Relaxed surfaces of DyEr6S8 (Fm-3m)

Miller indices refer to the conventional cell with roughly a = 10.9 Å. A slab's termination, or an adsorbate's site, needn't be the most stable one. Unless it was free, the lattice is the bulk crystal's, which may come from another functional.

A (100) slab (2 Dy, 12 Er and 16 S atoms), relaxed in RPBE with the first 15 atoms held:
30
Lattice="7.79 0 0 0 7.79 0 0 0 23.6199" pbc="T T F"
S 1.976 1.976 6.354
S 5.814 1.976 6.354
S 1.976 5.814 6.354
S 5.814 5.814 6.354
Dy 3.895 3.895 6.546
Er 3.895 0 6.581
Er 0 3.895 6.581
S 0 0 9.157
S 3.895 0 9.174
Er 1.948 1.948 9.174
Er 5.843 1.948 9.174
S 0 3.895 9.174
S 3.895 3.895 9.191
Er 1.948 5.843 9.174
Er 5.843 5.843 9.174
Er 3.895 0 11.895
S 1.983 1.983 11.873
S 5.807 1.983 11.873
Er 0 3.895 11.895
S 1.983 5.807 11.873
S 5.807 5.807 11.873
Dy 0 0 11.978
Er 1.945 1.945 14.457
Er 5.845 1.945 14.457
Er 1.945 5.845 14.457
Er 5.845 5.845 14.457
S 3.895 0 14.777
S 0 3.895 14.777
S 0 0 14.891
S 3.895 3.895 15.051

A (100) slab with H added as an adsorbate (2 Dy, 12 Er, 1 H and 16 S atoms), relaxed in RPBE with the first 15 atoms held:
31
Lattice="7.79 0 0 0 7.79 0 0 0 23.6199" pbc="T T F"
S 3.895 3.895 6.012
S 0 0 6.234
S 3.895 0 6.305
S 0 3.895 6.305
Er 1.945 1.945 6.612
Er 5.845 1.945 6.612
Er 1.945 5.845 6.612
Er 5.845 5.845 6.612
Dy 0 0 9.191
Er 3.895 0 9.191
S 1.96 1.96 9.191
S 5.83 1.96 9.191
Er 0 3.895 9.191
S 1.96 5.83 9.191
S 5.83 5.83 9.191
Er 1.916 1.898 11.881
Er 5.875 1.898 11.881
S 0 3.895 11.939
S 3.895 3.895 11.93
Er 1.916 5.892 11.881
Er 5.874 5.891 11.882
S 0 0 12.003
S 3.895 0 12.001
Er 0 3.895 14.545
Dy 3.895 3.894 14.584
S 1.962 2.001 14.692
S 5.828 2.001 14.692
S 1.963 5.789 14.695
S 5.827 5.789 14.695
Er 3.895 0 14.988
H 3.894 0.021 16.955

A (100) slab with H added as an adsorbate (2 Dy, 12 Er, 1 H and 16 S atoms), relaxed in RPBE with the first 15 atoms held:
31
Lattice="7.79 0 0 0 7.79 0 0 0 23.6199" pbc="T T F"
S 3.895 3.895 6.012
S 0 0 6.234
S 3.895 0 6.305
S 0 3.895 6.305
Er 1.945 1.945 6.612
Er 5.845 1.945 6.612
Er 1.945 5.845 6.612
Er 5.845 5.845 6.612
Dy 0 0 9.191
Er 3.895 0 9.191
S 1.96 1.96 9.191
S 5.83 1.96 9.191
Er 0 3.895 9.191
S 1.96 5.83 9.191
S 5.83 5.83 9.191
Er 1.94 1.901 11.869
Er 5.887 1.945 11.912
Er 5.887 5.843 11.912
Er 1.94 5.886 11.869
S 3.939 7.789 11.911
S 0.029 3.894 12.049
S 7.784 7.789 11.979
S 3.896 3.894 12.084
Er 3.993 7.787 14.508
S 1.982 1.802 14.552
S 1.982 5.982 14.551
S 5.794 2.04 14.783
Er 0.191 3.892 14.813
S 5.793 5.745 14.783
Dy 3.713 3.892 14.873
H 1.828 3.891 16.248

A (100) slab with H added as an adsorbate (2 Dy, 12 Er, 1 H and 16 S atoms), relaxed in RPBE with the first 15 atoms held:
31
Lattice="7.79 0 0 0 7.79 0 0 0 23.6199" pbc="T T F"
S 1.976 1.976 6.354
S 5.814 1.976 6.354
S 1.976 5.814 6.354
S 5.814 5.814 6.354
Dy 3.895 3.895 6.546
Er 3.895 0 6.581
Er 0 3.895 6.581
S 0 0 9.157
S 3.895 0 9.174
Er 1.948 1.948 9.174
Er 5.843 1.948 9.174
S 0 3.895 9.174
S 3.895 3.895 9.191
Er 1.948 5.843 9.174
Er 5.843 5.843 9.174
Dy 0.001 -0.001 11.936
S 1.99 1.976 11.898
S 5.813 1.977 11.877
Er 0.019 3.899 11.878
S 1.955 5.835 11.947
S 5.814 5.801 11.898
Er 3.891 7.771 11.878
Er 1.954 1.952 14.492
Er 5.83 1.96 14.458
Er 5.839 5.836 14.492
S 3.914 0.013 14.728
S 7.777 3.877 14.728
S 7.761 0.03 14.797
Er 1.967 5.823 14.85
S 3.935 3.856 15.006
H 1.786 6.004 16.824

A (100) slab with OH added as an adsorbate (2 Dy, 12 Er, 1 H, 1 O and 16 S atoms), relaxed in RPBE with the first 15 atoms held:
32
Lattice="7.79 0 0 0 7.79 0 0 0 23.6199" pbc="T T F"
S 3.895 3.895 6.012
S 0 0 6.234
S 3.895 0 6.305
S 0 3.895 6.305
Er 1.945 1.945 6.612
Er 5.845 1.945 6.612
Er 1.945 5.845 6.612
Er 5.845 5.845 6.612
Dy 0 0 9.191
Er 3.895 0 9.191
S 1.96 1.96 9.191
S 5.83 1.96 9.191
Er 0 3.895 9.191
S 1.96 5.83 9.191
S 5.83 5.83 9.191
S 3.895 0 11.931
Er 1.898 1.91 11.874
Er 5.892 1.91 11.874
S 3.895 3.895 11.896
Er 1.898 5.88 11.874
Er 5.892 5.88 11.874
S 0 0 12.003
S 0 3.895 12.027
Er 3.895 0 14.531
Dy 3.895 3.895 14.536
S 2.008 1.962 14.686
S 5.782 1.962 14.686
S 2.008 5.827 14.686
S 5.782 5.827 14.686
Er 0 3.895 15.098
O 0 3.896 17.087
H 0 3.893 18.048

A (100) slab with OH added as an adsorbate (2 Dy, 12 Er, 1 H, 1 O and 16 S atoms), relaxed in RPBE with the first 15 atoms held:
32
Lattice="7.79 0 0 0 7.79 0 0 0 23.6199" pbc="T T F"
S 3.895 3.895 6.012
S 0 0 6.234
S 3.895 0 6.305
S 0 3.895 6.305
Er 1.945 1.945 6.612
Er 5.845 1.945 6.612
Er 1.945 5.845 6.612
Er 5.845 5.845 6.612
Dy 0 0 9.191
Er 3.895 0 9.191
S 1.96 1.96 9.191
S 5.83 1.96 9.191
Er 0 3.895 9.191
S 1.96 5.83 9.191
S 5.83 5.83 9.191
S 3.895 0 11.938
Er 1.945 1.945 11.905
Er 5.845 1.945 11.904
S 0 3.895 11.938
Er 1.945 5.845 11.904
Er 5.845 5.845 11.904
S 0 0 11.971
S 3.895 3.895 12.036
Er 3.895 0 14.545
Er 0 3.895 14.545
S 1.963 1.963 14.683
S 5.827 1.963 14.682
S 1.963 5.827 14.682
S 5.827 5.827 14.682
Dy 3.896 3.896 15.164
O 3.897 3.897 17.198
H 3.895 3.895 18.16

A (100) slab (2 Dy, 12 Er and 16 S atoms), relaxed in RPBE with the first 15 atoms held:
30
Lattice="7.79 0 0 0 7.79 0 0 0 23.6199" pbc="T T F"
S 3.895 3.895 6.012
S 0 0 6.234
S 3.895 0 6.305
S 0 3.895 6.305
Er 1.945 1.945 6.612
Er 5.845 1.945 6.612
Er 1.945 5.845 6.612
Er 5.845 5.845 6.612
Dy 0 0 9.191
Er 3.895 0 9.191
S 1.96 1.96 9.191
S 5.83 1.96 9.191
Er 0 3.895 9.191
S 1.96 5.83 9.191
S 5.83 5.83 9.191
S 3.895 0 11.912
Er 1.908 1.908 11.891
Er 5.882 1.908 11.891
S 0 3.895 11.912
S 3.895 3.895 11.891
Er 1.908 5.882 11.891
Er 5.882 5.882 11.891
S 0 0 11.996
Er 3.895 0 14.509
Er 0 3.895 14.509
Dy 3.895 3.894 14.524
S 1.977 1.977 14.728
S 5.813 1.977 14.728
S 1.977 5.813 14.728
S 5.813 5.813 14.728
